Relaxed crystal structures

Li2FeCrO4 (C2/m), relaxed in r2SCAN+U:
{"group": "C2/m", "cell": {"a": 9.762, "b": 2.936, "c": 5.06, "beta": 100}, "sites": [["Li", "4i", 0.2483, 0, 0.7477], ["Fe", "2a", 0, 0, 0], ["Cr", "2d", 0, 0.5, 0.5], ["O", "4i", 0.1131, 0, 0.3769], ["O", "4i", 0.3848, 0, 0.1322]]}

LiCrO2 (I41/amd), relaxed in r2SCAN+U:
{"group": "I4_1/amd", "origin": 1, "cell": {"a": 3.995, "c": 8.528}, "sites": [["Cr", "4a", 0, 0, 0], ["Li", "4b", 0, 0, 0.5], ["O", "8e", 0, 0, 0.2336]]}

LiCrO2 (Pmmn), relaxed in r2SCAN+U:
{"group": "Pmmn", "origin": 2, "cell": {"a": 2.9, "b": 3.984, "c": 6.05}, "sites": [["Cr", "2a", 0.25, 0.25, 0.6378], ["Li", "2a", 0.25, 0.25, 0.0921], ["O", "2b", 0.25, 0.75, 0.1464], ["O", "2b", 0.25, 0.75, 0.5992]]}

LiCrO2 (C2/m), relaxed in r2SCAN+U:
{"group": "C2/m", "cell": {"a": 9.584, "b": 2.9, "c": 4.998, "beta": 101.91}, "sites": [["Cr", "4i", 0.1202, 0, 0.8634], ["Li", "4i", 0.3735, 0, 0.61], ["O", "4i", 0.2572, 0, 0.2273], ["O", "2b", 0, 0.5, 0], ["O", "2c", 0, 0, 0.5]]}

Li2FeCrO4 (R-3m), relaxed in r2SCAN+U:
{"group": "R-3m", "cell": {"a": 2.931, "c": 28.827}, "sites": [["Cr", "3a", 0, 0, 0], ["Fe", "3b", 0, 0, 0.5], ["Li", "6c", 0, 0, 0.2506], ["O", "6c", 0, 0, 0.128], ["O", "6c", 0, 0, 0.3707]]}
